Relaxed structures from a DFT study of the aqueous equilibrium [TiF3(H2O)3]⁺ + F⁻ ⇌ [TiF4(H2O)2] + H2O

They can include metastable forms and fragments. Learned potentials proposed many of the starting structures.

A dissolved species (4 F, 4 H, 2 O and 1 Ti atoms, singlet), relaxed in B3LYP-D4 in a continuum of water:
11
pbc="F F F"
Ti 0.656 -0.481 0.457
F 0.701 1.114 1.341
F 2.425 -0.645 0.19
F 0.122 -1.708 -0.784
F 0.544 -1.543 1.9
O 0.558 0.848 -1.271
O -1.497 -0.154 0.616
H 0.288 1.77 -1.127
H 0.085 0.542 -2.063
H -1.814 0.738 0.837
H -2.068 -0.481 -0.098

A dissolved species (4 F, 2 H, 1 O and 1 Ti atoms, singlet), relaxed in B3LYP-D4 in a continuum of water:
8
pbc="F F F"
Ti -0.403 0.101 0.647
F -1.759 -0.11 -0.485
F 0.359 1.711 0.729
F -1.42 0.316 2.109
F 0.425 -1.366 1.235
O 0.929 -0.15 -1.028
H 0.911 0.516 -1.738
H 0.958 -1.017 -1.469

A dissolved species with 12 outer waters (4 F, 28 H, 14 O and 1 Ti atoms, singlet), relaxed in B3LYP-D4 in a continuum of water:
47
pbc="F F F"
Ti 2.118 -1.537 -0.61
F 2.641 -0.297 0.635
F 3.661 -1.471 -1.569
F 1.191 -2.477 -1.886
F 2.589 -2.978 0.388
O 1.438 0.19 -1.688
O 0.258 -1.45 0.364
H 1.129 0.956 -1.124
H 0.708 0.026 -2.357
H 0.149 -0.714 1.035
H -0.56 -1.392 -0.208
O 2.84 2.957 1.236
H 3.621 2.653 0.698
H 2.988 3.9 1.407
O 0.637 2.226 -0.155
H 0.205 2.971 -0.599
H 1.432 2.599 0.31
O -0.201 0.641 1.932
H 0.523 0.869 2.567
H -0.082 1.288 1.199
O -0.595 -0.301 -3.322
H -1.009 0.495 -3.688
H -1.21 -0.615 -2.615
O -3.625 -3.094 -0.486
H -3.485 -3.041 0.491
H -4.557 -2.82 -0.636
O 1.989 1.415 3.385
H 2.361 1.999 2.683
H 1.83 1.998 4.142
O -1.959 -1.105 -1.093
H -2.369 -0.323 -0.69
H -2.61 -1.85 -0.935
O -2.766 -0.09 2.536
H -1.849 0.219 2.335
H -3.339 0.405 1.932
O -2.999 -2.794 2.171
H -3.644 -3.105 2.824
H -2.931 -1.817 2.319
O 4.857 2.026 -0.299
H 5.588 2.648 -0.433
H 4.473 1.877 -1.2
O 3.681 1.522 -2.73
H 2.877 1.028 -2.454
H 3.346 2.331 -3.145
O -6.255 -2.307 -1.027
H -6.275 -1.414 -1.406
H -6.811 -2.244 -0.235

A dissolved species with 12 outer waters (4 F, 28 H, 14 O and 1 Ti atoms, singlet), relaxed in B3LYP-D4 in a continuum of water:
47
pbc="F F F"
Ti 1.953 -1.175 -0.95
F 2.499 -0.135 0.443
F 3.595 -1.74 -1.459
F 1.068 -1.919 -2.4
F 1.599 -2.585 0.147
O 2.236 0.567 -2.096
O 0.015 -0.346 -0.587
H 2.208 1.408 -1.561
H 1.631 0.698 -2.887
H -0.059 0.512 -0.076
H -0.583 -0.23 -1.38
O -1.607 0.058 -2.664
H -2.26 0.748 -2.475
H -2.128 -0.763 -2.883
O 2.085 2.728 -0.484
H 1.181 2.605 -0.104
H 2.091 3.614 -0.877
O -1.135 -3.581 -1.501
H -1.295 -3.197 -0.61
H -0.336 -3.121 -1.818
O 0.575 0.814 -4.137
H 0.464 1.721 -4.459
H -0.283 0.581 -3.705
O 0.803 1.19 3.091
H 1.704 1.507 2.84
H 0.801 0.205 2.997
O -1.439 -2.151 0.945
H -2.358 -1.815 1.063
H -0.979 -1.462 0.418
O -2.843 -2.275 -3.174
H -2.303 -2.825 -2.549
H -3.754 -2.334 -2.847
O 0.591 -1.562 2.813
H -0.224 -1.772 2.303
H 1.298 -1.878 2.227
O 3.149 2.353 2.145
H 2.881 2.551 1.221
H 3.295 3.219 2.554
O 0.054 2.047 5.607
H 0.312 1.747 4.702
H -0.698 2.64 5.463
O -4.046 -1.245 1.243
H -4.118 -0.514 1.877
H -4.371 -0.873 0.408
O -0.217 1.936 0.734
H 0.047 1.717 1.671
H -1.101 2.331 0.771
